Relaxed structures from a DFT study of B on C's site next to N on C's site in SiC (P63mc)

They can include metastable forms and reference structures, such as a clean host or a free molecule. Learned potentials proposed many of the starting structures, and made any amorphous part.

A periodic cell (BC198NSi200, charge +1, net moment 1 μB), relaxed in r2SCAN:
400
Lattice="15.3894 0 0 -7.6947 13.3276 0 0 0 20.1543" pbc="T T T"
Si 0 0 -0.001
Si 3.077 0.001 0
Si 6.156 0 -0.001
Si 9.234 0 0
Si 12.312 0 -0.001
Si -1.538 2.665 0
Si 1.538 2.666 0.001
Si 4.616 2.666 0
Si 7.695 2.666 0
Si 10.773 2.665 0
Si -3.077 5.331 0
Si -0.001 5.332 0
Si 3.076 5.332 0.001
Si 6.155 5.332 0
Si 9.233 5.331 -0.001
Si -4.617 7.997 -0.001
Si -1.539 7.997 -0.001
Si 1.538 7.997 0
Si 4.616 7.997 0.001
Si 7.694 7.997 0
Si -6.156 10.663 -0.001
Si -3.079 10.662 -0.001
Si 0 10.662 0
Si 3.078 10.662 0
Si 6.156 10.662 -0.001
C 0 0 1.889
C 3.077 0.001 1.889
C 6.155 0 1.889
C 9.234 0 1.89
C 12.312 0 1.888
C -1.538 2.666 1.889
C 1.539 2.666 1.891
C 4.616 2.666 1.89
C 7.694 2.666 1.889
C 10.772 2.665 1.89
C -3.078 5.332 1.889
C -0.001 5.331 1.889
C 3.077 5.332 1.891
C 6.155 5.331 1.89
C 9.233 5.331 1.889
C -4.617 7.997 1.888
C -1.539 7.997 1.888
C 1.538 7.997 1.889
C 4.617 7.997 1.891
C 7.694 7.997 1.889
C -6.156 10.662 1.889
C -3.078 10.662 1.888
C 0 10.662 1.889
C 3.078 10.662 1.889
C 6.156 10.662 1.889
Si 0 1.777 2.518
Si 3.078 1.777 2.518
Si 6.155 1.777 2.516
Si 9.233 1.777 2.517
Si 12.313 1.776 2.517
Si -1.539 4.443 2.518
Si 1.537 4.443 2.518
Si 4.616 4.443 2.517
Si 7.694 4.443 2.516
Si 10.773 4.443 2.516
Si -3.078 7.109 2.517
Si -0.001 7.109 2.518
Si 3.077 7.109 2.518
Si 6.155 7.108 2.518
Si 9.234 7.11 2.516
Si -4.617 9.774 2.517
Si -1.539 9.774 2.517
Si 1.539 9.774 2.518
Si 4.617 9.774 2.518
Si 7.695 9.774 2.518
Si -6.156 12.439 2.518
Si -3.079 12.438 2.516
Si 0 12.438 2.516
Si 3.079 12.439 2.517
Si 6.156 12.439 2.518
C 0.001 1.777 4.415
C 3.079 1.778 4.419
C 6.155 1.777 4.415
C 9.231 1.778 4.417
C 12.313 1.776 4.412
C -1.539 4.442 4.414
C 1.538 4.443 4.415
C 4.616 4.443 4.416
C 7.694 4.443 4.415
C 10.773 4.443 4.412
C -3.078 7.108 4.414
C -0.001 7.109 4.414
C 3.077 7.109 4.415
C 6.155 7.107 4.419
C 9.234 7.11 4.412
C -4.617 9.774 4.414
C -1.539 9.774 4.414
C 1.539 9.774 4.414
C 4.617 9.773 4.415
C 7.695 9.773 4.415
C -6.155 12.439 4.415
C -3.08 12.438 4.412
C 0 12.439 4.412
C 3.08 12.439 4.412
C 6.157 12.439 4.415
Si 0 0 5.036
Si 3.078 -0.001 5.035
Si 12.313 -0.001 5.035
Si -1.539 2.666 5.035
Si 1.537 2.667 5.035
Si 4.617 2.667 5.031
Si 7.692 2.667 5.03
Si 10.776 2.665 5.03
Si -3.078 5.332 5.034
Si -0.002 5.332 5.035
Si 3.074 5.333 5.033
Si 6.155 5.33 5.031
Si 9.236 5.334 5.028
Si -4.616 7.997 5.034
Si -1.539 7.997 5.035
Si 1.537 7.998 5.035
Si 4.615 7.997 5.035
Si 7.696 7.997 5.035
Si -6.155 10.662 5.036
Si -3.078 10.661 5.034
Si 0 10.662 5.034
Si 3.078 10.662 5.035
Si 6.156 10.662 5.036
Si -1.541 13.324 5.028
Si 1.541 13.325 5.03
C 0.001 0 6.927
C 3.079 0.002 6.928
C 12.313 -0.001 6.926
C -1.538 2.665 6.926
C 1.54 2.667 6.927
C 4.619 2.669 6.938
C 7.688 2.67 6.939
C 10.776 2.664 6.917
C -3.078 5.331 6.925
C -0.001 5.332 6.926
C 3.075 5.333 6.925
C 6.154 5.327 6.938
C 9.235 5.335 6.917
C -4.617 7.997 6.926
C -1.54 7.997 6.926
C 1.538 7.997 6.926
C 4.616 7.995 6.927
C 7.694 7.995 6.928
C -6.155 10.662 6.927
C -3.078 10.662 6.926
C 0 10.662 6.925
C 3.079 10.661 6.926
C 6.156 10.661 6.927
C -1.542 13.325 6.917
C 1.542 13.326 6.917
Si 4.619 0.883 7.549
Si 7.696 0.874 7.535
Si 6.149 3.558 7.52
Si 9.247 3.56 7.535
Si 7.701 6.22 7.549
Si 1.538 0.889 7.555
Si 10.774 0.888 7.552
Si 13.851 0.888 7.556
Si -0.001 3.556 7.554
Si 3.071 3.56 7.551
Si 12.313 3.555 7.553
Si -1.54 6.221 7.555
Si 1.534 6.222 7.554
Si 4.609 6.223 7.551
Si 10.775 6.221 7.553
Si -3.078 8.885 7.555
Si -0.001 8.886 7.555
Si 3.076 8.885 7.554
Si 6.155 8.885 7.555
Si 9.235 8.885 7.555
Si -4.616 11.55 7.555
Si -1.539 11.548 7.553
Si 1.539 11.549 7.553
Si 4.617 11.55 7.556
Si 7.695 11.551 7.556
C 4.632 0.906 9.449
C 7.687 0.883 9.416
C 10.772 0.889 9.45
C 3.093 3.561 9.449
N 6.136 3.565 9.412
C 9.234 3.564 9.416
C 12.311 3.555 9.449
C 4.619 6.203 9.449
C 7.687 6.198 9.449
C 1.538 11.551 9.449
C 1.542 0.891 9.452
C 13.852 0.889 9.452
C 0.004 3.557 9.451
C -1.541 6.221 9.452
C 1.537 6.221 9.452
C 10.77 6.219 9.451
C -3.08 8.886 9.452
C -0.002 8.887 9.452
C 3.078 8.88 9.451
C 6.155 8.881 9.452
C 9.231 8.88 9.452
C 4.617 11.549 9.452
C -4.614 11.556 9.452
C -1.54 11.553 9.451
C 7.695 11.55 9.453
Si 7.718 2.652 10.032
Si 0 0 10.076
Si 3.078 0.004 10.076
Si 6.162 0 10.076
Si 9.237 0.001 10.077
Si 12.314 -0.001 10.077
Si -1.537 2.665 10.076
Si 1.538 2.665 10.076
Si 4.599 2.66 10.077
Si 10.774 2.662 10.077
Si -0.004 5.333 10.077
Si 3.069 5.336 10.081
Si 6.152 5.349 10.077
Si 9.237 5.326 10.076
Si 12.31 5.33 10.077
Si -4.618 7.996 10.074
Si -1.541 7.998 10.077
Si 1.536 7.999 10.077
Si 4.616 7.998 10.076
Si 7.691 7.995 10.076
Si -6.157 10.663 10.075
Si -3.078 10.663 10.074
Si 0 10.664 10.077
Si 3.079 10.661 10.076
Si 6.156 10.662 10.076
B 7.704 2.66 11.936
C 0.003 0 11.965
C 3.08 0.004 11.964
C -1.529 2.666 11.964
C 1.533 2.67 11.963
C 4.598 2.681 11.951
C 10.808 2.662 11.963
C -0.005 5.334 11.965
C 3.067 5.337 11.966
C 6.133 5.339 11.951
C 9.237 5.331 11.963
C 12.31 5.331 11.966
C -4.616 7.996 11.964
C -1.541 7.998 11.965
C 1.534 7.999 11.965
C 4.61 7.999 11.963
C 7.692 7.993 11.964
C -6.155 10.662 11.964
C -3.077 10.661 11.964
C -0.001 10.664 11.966
C 3.083 10.653 11.964
C 6.158 10.659 11.965
C -1.537 13.325 11.963
C 1.559 13.299 11.963
C 4.624 13.323 11.965
Si 0 1.776 12.598
Si 3.059 1.781 12.595
Si 6.102 1.778 12.633
Si 9.273 1.755 12.607
Si 12.328 1.773 12.598
Si -1.54 4.442 12.598
Si 1.53 4.447 12.599
Si 10.774 4.434 12.602
Si 4.598 4.454 12.603
Si 7.667 4.489 12.633
Si -3.077 7.107 12.599
Si -0.003 7.11 12.598
Si 3.07 7.114 12.599
Si 6.143 7.122 12.595
Si 9.231 7.115 12.603
Si -4.621 9.776 12.601
Si -1.537 9.774 12.599
Si 1.539 9.775 12.598
Si 4.618 9.775 12.598
Si 7.694 9.775 12.598
Si -6.158 12.439 12.598
Si -3.085 12.438 12.603
Si 0.008 12.442 12.602
Si 3.089 12.427 12.598
Si 6.16 12.437 12.597
C 0.001 1.777 14.492
C 3.077 1.781 14.488
C 6.135 1.774 14.513
C 9.248 1.769 14.51
C 12.317 1.775 14.493
C -1.54 4.442 14.492
C 1.536 4.444 14.492
C 4.613 4.445 14.494
C 10.77 4.439 14.495
C 7.687 4.462 14.513
C -3.078 7.107 14.493
C -0.001 7.109 14.492
C 3.075 7.11 14.492
C 6.152 7.107 14.488
C 9.233 7.109 14.492
C -4.617 9.774 14.492
C -1.538 9.774 14.493
C 1.539 9.775 14.492
C 4.618 9.773 14.492
C 7.695 9.772 14.491
C -6.154 12.439 14.491
C -3.079 12.439 14.492
C 0.002 12.443 14.495
C 3.082 12.436 14.493
C 6.159 12.437 14.492
Si 0.001 0 15.117
Si 3.078 0.001 15.118
Si -1.538 2.665 15.118
Si 1.536 2.668 15.118
Si 4.609 2.67 15.131
Si 7.701 2.662 15.112
Si 10.779 2.661 15.124
Si -3.078 5.33 15.118
Si -0.003 5.333 15.118
Si 3.072 5.334 15.12
Si 6.148 5.336 15.131
Si 9.238 5.333 15.126
Si -4.614 7.996 15.119
Si -1.539 7.997 15.118
Si 1.536 7.999 15.118
Si 4.613 7.998 15.118
Si 7.694 7.996 15.118
Si -6.155 10.662 15.118
Si -3.076 10.66 15.119
Si 0.001 10.663 15.118
Si 3.079 10.661 15.118
Si 6.156 10.662 15.117
Si -1.538 13.323 15.126
Si 1.546 13.325 15.124
Si 4.62 13.326 15.117
C 0.001 0 17.005
C 3.078 0.002 17.004
C 6.156 -0.001 17.01
C 12.313 -0.001 17.005
C -1.538 2.666 17.006
C 1.539 2.667 17.005
C 4.612 2.669 17.013
C 7.694 2.666 17.003
C 10.776 2.666 17.01
C -3.078 5.331 17.006
C -0.001 5.332 17.005
C 3.075 5.333 17.007
C 6.151 5.333 17.013
C 9.234 5.332 17.01
C -4.618 7.997 17.005
C -1.54 7.997 17.005
C 1.538 7.997 17.005
C 4.616 7.996 17.005
C 7.693 7.996 17.004
C -6.156 10.662 17.004
C -3.078 10.663 17.005
C 0 10.662 17.006
C 3.078 10.661 17.006
C 6.156 10.662 17.005
C 1.54 13.325 17.01
Si 1.538 0.889 17.636
Si 4.616 0.889 17.639
Si 7.697 0.888 17.638
Si 10.774 0.887 17.638
Si 13.851 0.889 17.636
Si -0.001 3.555 17.637
Si 3.074 3.557 17.641
Si 6.156 3.554 17.639
Si 9.235 3.553 17.638
Si 12.313 3.554 17.639
Si -1.54 6.22 17.637
Si 1.536 6.221 17.637
Si 4.613 6.221 17.641
Si 7.694 6.22 17.639
Si 10.774 6.22 17.639
Si -3.078 8.885 17.637
Si -0.001 8.885 17.637
Si 3.077 8.885 17.637
Si 6.155 8.885 17.636
Si 9.233 8.885 17.636
Si -1.538 11.549 17.639
Si 1.54 11.549 17.639
Si -4.617 11.551 17.636
Si 4.617 11.55 17.636
Si 7.694 11.551 17.636
C 1.539 0.889 19.531
C 4.616 0.889 19.532
C 7.695 0.889 19.532
C 10.773 0.888 19.532
C 13.851 0.889 19.531
C 0 3.555 19.532
C 3.076 3.555 19.534
C 6.156 3.554 19.533
C 9.234 3.554 19.532
C 12.312 3.555 19.533
C -1.539 6.22 19.531
C 1.538 6.22 19.532
C 4.615 6.22 19.534
C 7.694 6.22 19.532
C 10.773 6.22 19.532
C -3.078 8.885 19.531
C -0.001 8.885 19.531
C 3.078 8.885 19.532
C 6.155 8.885 19.531
C 9.233 8.885 19.531
C 1.539 11.55 19.533
C -4.617 11.551 19.531
C -1.539 11.55 19.532
C 4.617 11.55 19.531
C 7.694 11.551 19.531

A periodic cell (BC198NSi200), relaxed in r2SCAN:
400
Lattice="15.3894 0 0 -7.6947 13.3276 0 0 0 20.1543" pbc="T T T"
Si 6.154 0 0
Si 9.233 0 -0.001
Si 12.313 0.001 -0.001
Si -1.54 2.667 -0.001
Si 1.538 2.664 0
Si 4.616 2.666 0
Si 7.694 2.666 -0.001
Si 10.773 2.666 -0.001
Si -3.078 5.331 -0.001
Si -0.001 5.331 0
Si 3.076 5.331 -0.001
Si 6.155 5.331 -0.001
Si 9.234 5.333 -0.001
Si -1.542 7.998 0
Si 1.537 7.997 -0.001
Si 4.616 7.997 -0.002
Si 7.699 8.001 0.001
Si 10.769 7.997 0.001
Si -3.082 10.664 0.004
Si -0.001 10.663 0
Si 3.076 10.662 0
Si 6.161 10.664 0.001
Si -4.617 13.324 0.004
Si 7.693 13.326 0.001
C -0.015 0.03 1.891
C 3.09 0.029 1.893
C 6.157 0.001 1.891
C 9.234 0.001 1.89
C 12.311 0 1.892
C -1.543 2.674 1.889
C 1.538 2.671 1.891
C 4.62 2.674 1.89
C 7.695 2.667 1.89
C 10.772 2.666 1.89
C -3.073 5.324 1.889
C 0 5.332 1.89
C 3.076 5.332 1.89
C 6.151 5.327 1.891
C 9.233 5.332 1.892
C -4.599 7.97 1.891
C -1.536 7.995 1.891
C 1.538 7.996 1.89
C 4.611 7.994 1.89
C 7.675 7.978 1.909
B -6.157 10.662 1.917
C -3.047 10.659 1.893
C 0.009 10.662 1.89
C 3.071 10.661 1.891
C 6.129 10.655 1.909
Si -0.007 1.787 2.516
Si 3.083 1.786 2.517
Si 6.155 1.778 2.517
Si 9.234 1.778 2.518
Si 12.313 1.779 2.517
Si -1.54 4.443 2.518
Si 1.537 4.443 2.518
Si 4.615 4.443 2.518
Si 7.694 4.443 2.517
Si 10.774 4.444 2.517
Si -3.073 7.098 2.516
Si -0.001 7.108 2.518
Si 3.073 7.106 2.517
Si 6.146 7.098 2.514
Si 9.24 7.113 2.513
Si -4.591 9.758 2.522
Si -1.529 9.775 2.517
Si 1.537 9.773 2.518
Si 4.602 9.771 2.514
Si 7.678 9.764 2.491
Si -3.082 12.437 2.517
Si -0.001 12.439 2.518
Si 3.077 12.44 2.517
Si 6.162 12.443 2.513
Si -6.157 12.47 2.522
C -0.002 1.781 4.417
C 3.076 1.779 4.417
C 6.155 1.778 4.416
C 9.234 1.778 4.415
C 12.315 1.774 4.415
C -1.54 4.443 4.416
C 1.538 4.444 4.416
C 4.618 4.448 4.416
C 7.694 4.447 4.415
C 10.771 4.448 4.415
C -3.076 7.105 4.417
C 0 7.108 4.416
C 3.077 7.108 4.416
C 6.158 7.124 4.415
C 9.227 7.131 4.416
C -4.615 9.759 4.438
C -1.538 9.772 4.417
C 1.543 9.773 4.416
C 4.631 9.768 4.415
N 7.67 9.76 4.449
C -6.168 12.448 4.438
C -3.082 12.437 4.418
C 0 12.439 4.416
C 3.08 12.438 4.415
C 6.172 12.423 4.416
Si 0.003 0.011 5.049
Si 3.077 0.002 5.044
Si 6.153 -0.001 5.037
Si 9.233 0 5.037
Si -1.539 2.668 5.04
Si 1.538 2.667 5.038
Si 4.617 2.666 5.039
Si 7.694 2.666 5.037
Si 10.772 2.666 5.038
Si -3.077 5.331 5.04
Si -0.001 5.331 5.038
Si 3.076 5.331 5.039
Si 6.157 5.331 5.04
Si 9.231 5.335 5.038
Si -4.607 7.995 5.049
Si -1.539 7.996 5.038
Si 1.537 7.996 5.039
Si 4.61 7.993 5.043
Si 7.69 7.98 5.048
Si -6.137 10.673 5.021
Si -3.077 10.661 5.045
Si 0 10.663 5.039
Si 3.078 10.664 5.04
Si 6.139 10.667 5.048
Si 4.619 13.324 5.038
C 3.079 0.002 6.933
C 6.156 0.001 6.928
C 9.234 0 6.927
C 12.313 -0.001 6.927
C 15.386 0.004 6.935
C -1.54 2.667 6.929
C 1.538 2.667 6.929
C 4.617 2.667 6.929
C 7.695 2.667 6.927
C 10.773 2.666 6.927
C -3.078 5.331 6.929
C -0.001 5.332 6.928
C 3.077 5.332 6.928
C 6.156 5.334 6.928
C 9.233 5.334 6.927
C -1.539 7.996 6.929
C 1.538 7.997 6.928
C 4.615 7.996 6.929
C 7.693 8.007 6.919
C 10.773 7.992 6.935
C -3.076 10.663 6.933
C 0 10.663 6.929
C 3.079 10.662 6.927
C 6.164 10.656 6.919
C 9.221 10.655 6.907
Si 1.539 0.891 7.561
Si 4.618 0.889 7.561
Si 7.694 0.889 7.558
Si 10.772 0.889 7.558
Si 13.849 0.892 7.563
Si -0.001 3.555 7.56
Si 3.077 3.554 7.559
Si 6.156 3.554 7.559
Si 9.233 3.554 7.558
Si 12.311 3.555 7.56
Si -1.539 6.22 7.559
Si 1.537 6.219 7.559
Si 4.614 6.218 7.56
Si 7.695 6.218 7.557
Si 10.774 6.217 7.563
Si -3.076 8.885 7.561
Si -0.001 8.885 7.559
Si 3.074 8.884 7.56
Si 6.15 8.883 7.562
Si 9.239 8.884 7.558
Si -4.617 11.551 7.552
Si -1.538 11.552 7.561
Si 1.538 11.552 7.559
Si 4.615 11.552 7.557
Si 7.696 11.556 7.558
C 7.694 6.223 9.45
C -4.621 11.549 9.448
C 1.538 0.89 9.455
C 4.617 0.889 9.455
C 7.695 0.889 9.453
C 10.772 0.889 9.453
C 13.849 0.89 9.456
C -0.001 3.555 9.455
C 3.077 3.555 9.454
C 6.156 3.555 9.453
C 9.233 3.555 9.453
C 12.311 3.554 9.454
C -1.54 6.22 9.455
C 1.538 6.22 9.454
C 4.616 6.22 9.454
C 10.772 6.219 9.456
C -3.078 8.885 9.455
C 0 8.886 9.454
C 3.077 8.885 9.454
C 6.155 8.885 9.452
C 9.232 8.886 9.451
C 4.619 11.55 9.45
C -1.539 11.552 9.455
C 1.539 11.551 9.453
C 7.694 11.55 9.451
Si -0.001 0.002 10.078
Si 3.077 0 10.076
Si 6.156 0.001 10.079
Si 9.233 0.001 10.078
Si 12.311 0.001 10.078
Si -1.54 2.667 10.079
Si 1.538 2.667 10.078
Si 4.617 2.666 10.078
Si 7.695 2.666 10.077
Si 10.772 2.666 10.078
Si -3.078 5.331 10.079
Si -0.001 5.331 10.078
Si 3.077 5.331 10.078
Si 6.155 5.332 10.077
Si 9.234 5.331 10.077
Si -4.616 7.996 10.077
Si -1.539 7.996 10.078
Si 1.537 7.996 10.078
Si 4.615 7.996 10.078
Si 7.695 7.997 10.078
Si -6.157 10.662 10.077
Si -3.079 10.662 10.076
Si 0 10.663 10.078
Si 3.077 10.662 10.077
Si 6.156 10.662 10.078
C -0.001 0 11.965
C 3.077 0 11.964
C 6.156 0.001 11.966
C 9.233 0 11.966
C 12.311 0 11.965
C -1.54 2.666 11.966
C 1.538 2.666 11.966
C 4.617 2.666 11.966
C 7.694 2.666 11.966
C 10.772 2.666 11.966
C -3.078 5.331 11.966
C -0.001 5.331 11.967
C 3.077 5.332 11.966
C 6.156 5.332 11.965
C 9.232 5.331 11.965
C -4.618 7.997 11.965
C -1.539 7.997 11.966
C 1.538 7.997 11.966
C 4.616 7.997 11.965
C 7.694 7.997 11.964
C -6.157 10.662 11.964
C -3.079 10.663 11.964
C 0 10.663 11.966
C 3.078 10.663 11.965
C 6.155 10.662 11.964
Si -0.001 1.778 12.597
Si 3.077 1.777 12.596
Si 6.155 1.777 12.598
Si 9.233 1.777 12.598
Si 12.311 1.777 12.597
Si -1.54 4.443 12.598
Si 1.538 4.443 12.598
Si 4.616 4.443 12.597
Si 7.694 4.443 12.597
Si 10.772 4.443 12.597
Si -3.078 7.108 12.596
Si -0.001 7.108 12.598
Si 3.077 7.108 12.598
Si 6.155 7.108 12.596
Si 9.233 7.108 12.597
Si -4.617 9.774 12.596
Si -1.54 9.774 12.596
Si 1.538 9.774 12.597
Si 4.616 9.774 12.596
Si 7.694 9.774 12.596
Si -6.156 12.439 12.596
Si -3.078 12.439 12.597
Si 0 12.439 12.598
Si 3.077 12.44 12.598
Si 6.155 12.44 12.597
C -0.001 1.778 14.49
C 3.077 1.778 14.49
C 6.155 1.777 14.493
C 9.233 1.777 14.492
C 12.311 1.777 14.492
C -1.539 4.443 14.492
C 1.538 4.443 14.493
C 4.616 4.443 14.492
C 7.694 4.443 14.492
C 10.771 4.443 14.492
C -3.078 7.108 14.49
C -0.001 7.108 14.492
C 3.077 7.108 14.493
C 6.154 7.108 14.49
C 9.233 7.108 14.49
C -4.617 9.774 14.489
C -1.539 9.774 14.49
C 1.539 9.774 14.492
C 4.615 9.773 14.49
C 7.694 9.774 14.489
C -6.157 12.439 14.489
C -3.078 12.439 14.491
C -0.001 12.439 14.492
C 3.077 12.439 14.492
C 6.155 12.439 14.491
Si 0 0.001 15.114
Si 3.077 0.001 15.114
Si 6.155 0 15.116
Si 9.233 0 15.116
Si 12.311 0 15.116
Si -1.539 2.666 15.116
Si 1.538 2.666 15.116
Si 4.616 2.666 15.116
Si 7.694 2.666 15.116
Si 10.772 2.666 15.116
Si -3.078 5.332 15.116
Si -0.001 5.331 15.116
Si 3.077 5.331 15.116
Si 6.155 5.332 15.116
Si 9.233 5.332 15.116
Si -4.616 7.997 15.113
Si -1.54 7.997 15.116
Si 1.538 7.997 15.116
Si 4.616 7.997 15.116
Si 7.693 7.997 15.113
Si -6.156 10.662 15.116
Si -3.078 10.662 15.114
Si -0.001 10.662 15.116
Si 3.077 10.662 15.116
Si 6.154 10.661 15.114
C -0.001 0.003 16.998
C 3.077 0.002 17
C 6.155 0 17.005
C 9.233 0 17.005
C 12.311 0 17.005
C -1.54 2.666 17.004
C 1.538 2.666 17.005
C 4.616 2.666 17.005
C 7.694 2.666 17.005
C 10.772 2.666 17.005
C -3.078 5.331 17.004
C -0.001 5.331 17.005
C 3.077 5.331 17.005
C 6.155 5.332 17.006
C 9.232 5.332 17.005
C -4.615 7.995 16.998
C -1.54 7.997 17.005
C 1.538 7.997 17.005
C 4.616 7.997 17.005
C 7.691 7.995 16.999
C -6.157 10.662 17.001
C -3.077 10.661 17
C -0.001 10.662 17.005
C 3.077 10.662 17.006
C 6.152 10.661 16.999
Si 1.538 0.887 17.635
Si 4.615 0.888 17.636
Si 7.693 0.889 17.636
Si 10.772 0.889 17.636
Si 13.851 0.889 17.635
Si -0.001 3.554 17.636
Si 3.077 3.554 17.636
Si 6.155 3.554 17.635
Si 9.233 3.555 17.636
Si 12.311 3.555 17.635
Si -1.54 6.22 17.636
Si 1.538 6.22 17.636
Si 4.616 6.22 17.635
Si 7.694 6.222 17.637
Si 10.773 6.221 17.635
Si -3.08 8.886 17.635
Si -0.002 8.885 17.636
Si 3.077 8.885 17.635
Si 6.157 8.886 17.634
Si 9.233 8.88 17.629
Si 4.618 11.55 17.637
Si -4.615 11.552 17.632
Si -1.541 11.55 17.636
Si 1.538 11.551 17.635
Si 7.69 11.554 17.629
C 1.538 0.888 19.531
C 4.617 0.891 19.531
C 7.694 0.889 19.532
C 10.772 0.889 19.532
C 13.849 0.891 19.53
C -0.001 3.555 19.531
C 3.077 3.555 19.531
C 6.156 3.555 19.531
C 9.233 3.555 19.532
C 12.311 3.554 19.53
C -1.539 6.22 19.531
C 1.538 6.22 19.531
C 4.616 6.22 19.531
C 7.693 6.22 19.535
C 10.774 6.218 19.53
C -3.079 8.885 19.531
C -0.001 8.885 19.531
C 3.077 8.885 19.532
C 6.155 8.886 19.534
C 9.233 8.871 19.509
C 4.616 11.549 19.536
C -4.61 11.555 19.514
C -1.538 11.551 19.531
C 1.539 11.551 19.531
C 7.681 11.558 19.509
Si 9.228 10.66 20.143
